Relaxed structures: P63/mmc Ti(10-10) on C2221 Y3TaO7(110)

7 cells of Ti(10-10) on 2 of Y3TaO7(110), with [1-216] along [1-1-2]; the film is strained by +2.3% and −1.9% in the plane and −0.2% along its normal. The learned potential PET-MAD placed the film on the substrate, for up to three pairs of terminations. DFT then relaxed up to 6 Å on each side of the interface, with the rest of the substrate held and the rest of the film rigid, and the same atoms of each slab alone.

The interface (O84Ta12Ti70Y36), relaxed in r2SCAN+rVV10:
202
Lattice="6.424 7.4245 0 -6.424 7.4245 0 0 0 43.2" pbc="T T F"
O 2.3 3.737 7.047
O 2.3 11.161 7.047
O -0.958 1.874 7.195
O -0.958 9.299 7.195
O -0.991 5.501 7.403
O -0.991 12.925 7.403
Y -3.074 9.379 7.755
Y 3.35 9.379 7.755
Y 0.265 3.684 7.902
Y 0.264 11.109 7.902
Y -2.999 5.281 8.165
Y 3.425 5.281 8.165
Y -0.179 7.416 8.243
Y 6.245 7.416 8.243
O 1.305 1.722 8.815
O 1.406 5.785 8.784
O 1.305 9.146 8.815
O 1.406 13.21 8.784
O -2.354 7.595 9.023
O 4.07 7.595 9.023
O -2.377 3.376 9.178
O -2.377 10.8 9.178
O -0.145 3.981 10.561
O -2.607 5.548 10.632
O 3.817 5.548 10.632
O -0.182 7.205 10.557
O -0.145 11.405 10.561
O -0.182 14.629 10.557
Y 0.97 1.871 10.999
Y 1.382 5.624 10.983
Ta -2.107 7.417 11.027
Ta 4.317 7.417 11.027
Y 0.97 9.295 10.999
Y 1.382 13.049 10.983
Ta -2.022 3.713 11.051
Ta -2.022 11.138 11.051
O -1.483 1.852 11.438
O -1.483 9.276 11.438
O 2.455 3.516 11.521
O -3.969 7.667 11.473
O 2.455 7.667 11.473
O 2.455 10.94 11.521
O -1.753 7.117 12.911
O 4.671 7.117 12.911
O -1.879 3.9 13.007
O -1.879 11.325 13.007
O 1.036 1.856 13.211
O 1.036 9.281 13.211
O 1.118 5.568 13.27
O 1.118 12.993 13.27
Y -1.069 1.802 13.843
Y -1.069 9.227 13.843
Y 2.332 3.712 13.895
Y 2.332 11.137 13.895
Y -4.318 7.425 14.212
Y 2.106 7.425 14.212
Y -0.918 5.515 14.265
Y -0.917 12.939 14.265
O -3.105 9.281 14.837
O 3.32 9.281 14.837
O -3.022 5.568 14.896
O 3.402 5.568 14.896
O -0.108 0.188 15.101
O -0.107 7.613 15.101
O -0.234 3.405 15.197
O -0.234 10.829 15.197
O -4.433 7.236 16.594
O 1.991 7.236 16.594
O 1.942 4.02 16.745
O -0.516 5.568 16.68
O 1.942 11.444 16.745
O -0.516 12.993 16.68
Ta 0.063 3.712 17.082
Y -2.93 5.622 17.091
Y 3.494 5.622 17.091
Ta -6.37 7.425 17.095
Ta 0.054 7.425 17.095
Y -3.378 9.334 17.086
Y 3.046 9.334 17.086
Ta 0.063 11.137 17.082
O -1.825 7.732 17.432
O 4.599 7.732 17.432
O 0.632 1.856 17.497
O 0.632 9.281 17.497
O -1.875 3.524 17.583
O -1.875 10.948 17.583
O -6.074 7.117 18.981
O 0.35 7.117 18.981
O 0.224 3.9 19.077
O 0.224 11.325 19.077
O 3.29 5.625 19.298
O -3.285 5.669 19.285
O -3.332 9.137 19.288
O 3.153 9.268 19.254
Y -2.099 3.74 19.93
Y -1.932 7.381 19.887
Y -2.026 11.106 19.88
Y 1.034 1.874 20.001
Y 4.276 7.511 20.166
Y 1.193 9.392 20.18
Y 1.225 5.549 20.298
Y 1.153 12.917 20.447
O -0.975 9.245 20.785
O -1.013 2.062 20.934
O -1.016 5.488 20.88
O -0.909 12.571 21.129
O 2.213 3.554 21.208
O 2.178 7.614 21.163
O 2.222 11.028 21.294
O -5.192 7.673 21.619
O -2.564 7.303 22.115
O 4.508 7.352 22.38
O 1.038 5.9 22.529
Y -1.561 9.122 22.885
Y -1.106 5.731 23.031
Ta 2.225 4.256 23.08
Ta 2.557 7.048 23.062
Y -1.171 1.944 23.162
O 1.382 12.806 23.178
Y -1.11 12.926 23.219
Ta -4.244 7.312 23.251
O 0.412 9.909 23.323
O -2.378 11.069 23.407
O -2.337 3.952 23.459
O 3.031 9.076 23.499
Ta 2.111 10.882 23.544
O 0.358 3.642 23.568
O -3.523 8.833 24.278
O -5.993 7.551 24.371
O -2.984 6.198 24.514
O -0.76 7.662 24.529
O 3.805 6.932 24.754
Ti 0.2 9.31 25.236
Ti -4.89 5.816 25.316
Ti -2.966 10.539 25.445
Ti 0.649 3.851 25.467
Ti -2.33 4.532 25.478
Ti 2.864 8.629 25.477
Ti 5.457 7.277 25.774
Ti -2.357 7.532 25.894
Ti 2.9 5.672 26.042
Ti -4.954 8.657 25.966
Ti 0.261 6.644 26.11
Ti 1.94 10.906 26.494
Ti -0.655 11.938 26.505
Ti -1.419 2.299 26.685
Ti -1.514 9.666 27.711
Ti 2.02 3.448 27.845
Ti 1.211 8.689 27.926
Ti -0.677 4.529 27.986
Ti -3.457 5.556 27.984
Ti 3.944 7.629 28.136
Ti 0.297 13.998 28.069
Ti 1.592 6.05 28.733
Ti -1.115 7.143 28.698
Ti -3.769 8.254 28.679
Ti -2.096 12.356 28.712
Ti -0.113 1.796 28.805
Ti 3.454 10.314 28.839
Ti 0.658 11.354 28.929
Ti 0.717 3.945 30.49
Ti -2.037 5.005 30.49
Ti -4.79 6.066 30.49
Ti 5.305 7.126 30.49
Ti 2.552 8.187 30.49
Ti -0.201 9.248 30.49
Ti -2.954 10.308 30.49
Ti -1.578 2.351 31.313
Ti 3.011 5.533 31.313
Ti 0.258 6.594 31.313
Ti -2.496 7.654 31.313
Ti -5.249 8.715 31.313
Ti 2.093 10.836 31.313
Ti -0.66 11.897 31.313
Ti 2.1 3.419 33.014
Ti -0.653 4.479 33.014
Ti -3.406 5.54 33.014
Ti 3.935 7.661 33.014
Ti 1.182 8.722 33.014
Ti -1.571 9.783 33.014
Ti 0.265 14.025 33.014
Ti -0.195 1.825 33.812
Ti 1.641 6.068 33.812
Ti -1.113 7.128 33.812
Ti -3.866 8.189 33.812
Ti 3.476 10.31 33.812
Ti 0.723 11.371 33.812
Ti -2.03 12.432 33.812
Ti 0.73 3.94 35.414
Ti -2.023 5 35.414
Ti -4.777 6.061 35.414
Ti 5.318 7.122 35.414
Ti 2.565 8.182 35.414
Ti -0.188 9.243 35.414
Ti -2.941 10.304 35.414
Ti -1.566 2.348 36.201
Ti 3.023 5.53 36.201
Ti 0.27 6.591 36.201
Ti -2.483 7.651 36.201
Ti -5.237 8.712 36.201
Ti 2.105 10.833 36.201
Ti -0.648 11.894 36.201

The strained slab of P63/mmc Ti(10-10) alone (Ti70), relaxed in r2SCAN+rVV10:
70
Lattice="6.424 7.4245 0 -6.424 7.4245 0 0 0 24" pbc="T T F"
Ti 0.747 3.947 6.62
Ti -2.006 5.007 6.62
Ti -4.76 6.068 6.62
Ti 5.335 7.128 6.62
Ti 2.582 8.189 6.62
Ti -0.171 9.25 6.62
Ti -2.924 10.31 6.62
Ti -1.546 2.356 7.427
Ti 3.043 5.538 7.427
Ti 0.289 6.599 7.427
Ti -2.464 7.659 7.427
Ti -5.217 8.72 7.427
Ti 2.125 10.841 7.427
Ti -0.628 11.902 7.427
Ti 2.123 3.418 9.057
Ti -0.63 4.479 9.057
Ti -3.384 5.539 9.057
Ti 3.958 7.66 9.057
Ti 1.205 8.721 9.057
Ti -1.548 9.782 9.057
Ti 0.287 14.024 9.057
Ti -0.171 1.827 9.883
Ti 1.665 6.069 9.883
Ti -1.088 7.13 9.883
Ti -3.842 8.19 9.883
Ti 3.5 10.312 9.883
Ti 0.747 11.372 9.883
Ti -2.006 12.433 9.883
Ti 0.745 3.948 11.586
Ti -2.009 5.009 11.586
Ti -4.762 6.069 11.586
Ti 5.333 7.13 11.586
Ti 2.58 8.191 11.586
Ti -0.173 9.251 11.586
Ti -2.926 10.312 11.586
Ti -1.55 2.355 12.409
Ti 3.039 5.537 12.409
Ti 0.286 6.597 12.409
Ti -2.468 7.658 12.409
Ti -5.221 8.719 12.409
Ti 2.121 10.84 12.409
Ti -0.632 11.9 12.409
Ti 2.128 3.422 14.111
Ti -0.625 4.483 14.111
Ti -3.378 5.544 14.111
Ti 3.963 7.665 14.111
Ti 1.21 8.726 14.111
Ti -1.543 9.786 14.111
Ti 0.293 14.029 14.111
Ti -0.167 1.829 14.908
Ti 1.669 6.071 14.908
Ti -1.085 7.132 14.908
Ti -3.838 8.193 14.908
Ti 3.504 10.314 14.908
Ti 0.751 11.374 14.908
Ti -2.002 12.435 14.908
Ti 0.758 3.943 16.51
Ti -1.995 5.004 16.51
Ti -4.749 6.065 16.51
Ti 5.346 7.125 16.51
Ti 2.593 8.186 16.51
Ti -0.16 9.246 16.51
Ti -2.913 10.307 16.51
Ti -1.538 2.352 17.298
Ti 3.051 5.534 17.298
Ti 0.298 6.594 17.298
Ti -2.455 7.655 17.298
Ti -5.208 8.715 17.298
Ti 2.133 10.837 17.298
Ti -0.62 11.897 17.298

The interface (O84Ta12Ti70Y36), relaxed in r2SCAN+rVV10:
202
Lattice="6.424 7.4245 0 -6.424 7.4245 0 0 0 43.2" pbc="T T F"
O -2.692 10.335 6.644
O 3.732 10.335 6.644
O -0.15 3.998 7.817
O -0.212 7.154 7.803
O -0.15 11.423 7.817
O -0.212 14.578 7.803
O -2.589 5.577 7.912
O 3.835 5.577 7.912
Ta -2.068 3.655 8.115
O -3.849 7.808 8.082
O 2.575 7.808 8.082
Ta -2.068 11.079 8.115
Y 0.972 1.955 8.252
Y 1.386 5.593 8.255
Y 0.972 9.379 8.252
Y 1.386 13.018 8.255
Ta -2.019 7.366 8.44
Ta 4.405 7.366 8.44
O -1.39 1.823 8.786
O -1.39 9.248 8.786
O 2.386 3.604 8.864
O 2.386 11.028 8.864
O -1.881 3.871 10.318
O -2.01 7.16 10.284
O 4.414 7.16 10.284
O -1.881 11.295 10.318
O 1.075 1.746 10.381
O 1.115 5.653 10.437
O 1.075 9.171 10.381
O 1.115 13.078 10.437
Y -1.061 1.853 11.104
Y 2.407 3.727 11.105
Y -1.061 9.277 11.104
Y 2.407 11.151 11.105
Y -0.934 5.468 11.513
Y -0.934 12.892 11.513
Y -4.315 7.424 11.559
Y 2.109 7.424 11.559
O -3.118 9.291 12.13
O 3.306 9.291 12.13
O -3.022 5.568 12.184
O 3.402 5.568 12.184
O -0.108 0.188 12.389
O -0.107 7.613 12.389
O -0.234 3.405 12.485
O -0.234 10.829 12.485
O -4.433 7.236 13.883
O 1.991 7.236 13.883
O 1.942 4.02 14.033
O -0.516 5.568 13.968
O 1.942 11.444 14.033
O -0.516 12.993 13.968
Ta 0.063 3.712 14.371
Y -2.93 5.622 14.379
Y 3.494 5.622 14.379
Ta -6.37 7.425 14.383
Ta 0.054 7.425 14.383
Y -3.378 9.334 14.374
Y 3.046 9.334 14.374
Ta 0.063 11.137 14.371
O -1.825 7.732 14.72
O 4.599 7.732 14.72
O 0.632 1.856 14.785
O 0.632 9.281 14.785
O -1.875 3.524 14.871
O -1.875 10.948 14.871
O -6.074 7.117 16.269
O 0.35 7.117 16.269
O 0.224 3.9 16.365
O 0.224 11.325 16.365
O -3.203 5.568 16.628
O 3.221 5.568 16.628
O -3.286 9.281 16.57
O 3.138 9.281 16.57
Y 1.034 1.802 17.201
Y 1.034 9.227 17.201
Y -1.99 3.712 17.253
Y -1.99 11.137 17.253
Y 1.185 5.515 17.623
Y -2.216 7.425 17.571
Y 4.208 7.425 17.571
Y 1.185 12.939 17.623
O -1.002 1.856 18.195
O -1.002 9.281 18.195
O -0.919 5.568 18.254
O -0.919 12.993 18.254
O -4.429 7.613 18.459
O 1.995 7.613 18.459
O 1.869 3.405 18.555
O 1.869 10.829 18.555
O 1.564 5.569 20.042
O -2.315 7.21 19.959
O 4.073 7.207 19.994
O 1.555 12.982 19.986
O -2.362 3.978 20.075
O -2.368 11.39 20.075
Y -1.279 1.895 20.444
Ta -4.217 7.421 20.447
Ta 2.139 7.413 20.43
Y -1.357 9.315 20.445
Ta 2.167 11.155 20.423
Y -0.834 12.988 20.396
Ta 2.169 3.689 20.506
Y -0.813 5.543 20.465
O -6.139 7.719 20.823
O -3.729 9.261 20.848
O 2.72 9.286 20.833
O 0.246 3.441 20.946
O 0.247 7.708 20.862
O 0.237 10.879 20.872
O -4.022 6.868 22.272
O 2.35 4.164 22.425
O 2.368 7.23 22.381
O 2.349 11.385 22.444
O -0.99 13.038 22.626
O -1.209 1.795 22.715
O -0.995 5.503 22.718
O -1.237 9.293 22.652
Y -6.142 7.429 23.151
Y 3.086 9.284 23.222
Y 0.039 11.054 23.185
Y 0.053 7.492 23.315
Y 0.194 3.571 23.419
Y 3.439 5.735 23.696
Y -3.045 5.497 23.787
O 1.308 1.756 23.91
Y -2.95 9.387 24.03
O 1.132 9.317 24.172
O 1.242 6.076 24.78
O -1.688 7.378 24.823
O -4.751 6.766 24.925
O 3.575 7.759 24.992
Ti 0.896 1.145 25.846
Ti 4.535 9.207 25.935
Ti 1.192 10.224 25.964
Ti -0.441 6.027 26.07
Ti 2.154 4.753 26.22
Ti -1.474 11.38 26.155
Ti -3.161 7.115 26.31
Ti 1.964 7.466 26.255
Ti 0.883 13.027 26.359
Ti -0.849 8.607 26.665
Ti -2.869 4.322 26.785
Ti 4.551 6.536 26.751
Ti -0.037 3.442 27
Ti -3.571 9.692 27.11
Ti 2.808 9.608 28.335
Ti 0.017 10.882 28.385
Ti -0.812 1.212 28.455
Ti 0.948 5.573 28.496
Ti -1.76 6.508 28.513
Ti -4.668 7.499 28.535
Ti 3.675 4.4 28.611
Ti -4.085 4.901 29.238
Ti 3.257 7.093 29.229
Ti 0.506 8.199 29.189
Ti -1.385 3.862 29.336
Ti -2.209 9.15 29.321
Ti -0.504 13.402 29.284
Ti 1.39 2.837 29.363
Ti 0.479 0.693 31.005
Ti 2.314 4.935 31.005
Ti -0.439 5.996 31.005
Ti -3.192 7.056 31.005
Ti 4.15 9.178 31.005
Ti 1.397 10.238 31.005
Ti -1.356 11.299 31.005
Ti 0.02 3.342 31.829
Ti -2.733 4.402 31.829
Ti 4.608 6.524 31.829
Ti 1.855 7.584 31.829
Ti -0.898 8.645 31.829
Ti -3.651 9.706 31.829
Ti 0.938 12.888 31.829
Ti -0.891 1.228 33.53
Ti 3.698 4.409 33.53
Ti 0.945 5.47 33.53
Ti -1.809 6.531 33.53
Ti -4.562 7.591 33.53
Ti 2.78 9.713 33.53
Ti 0.027 10.773 33.53
Ti 1.403 2.816 34.328
Ti -1.35 3.876 34.328
Ti -4.103 4.937 34.328
Ti 3.239 7.058 34.328
Ti 0.485 8.119 34.328
Ti -2.268 9.18 34.328
Ti -0.432 13.422 34.328
Ti 0.492 0.688 35.929
Ti 2.328 4.93 35.929
Ti -0.426 5.991 35.929
Ti -3.179 7.052 35.929
Ti 4.163 9.173 35.929
Ti 1.41 10.234 35.929
Ti -1.343 11.294 35.929
Ti 0.032 3.339 36.717
Ti -2.721 4.399 36.717
Ti 4.621 6.521 36.717
Ti 1.868 7.581 36.717
Ti -0.885 8.642 36.717
Ti -3.639 9.703 36.717
Ti 0.95 12.884 36.717
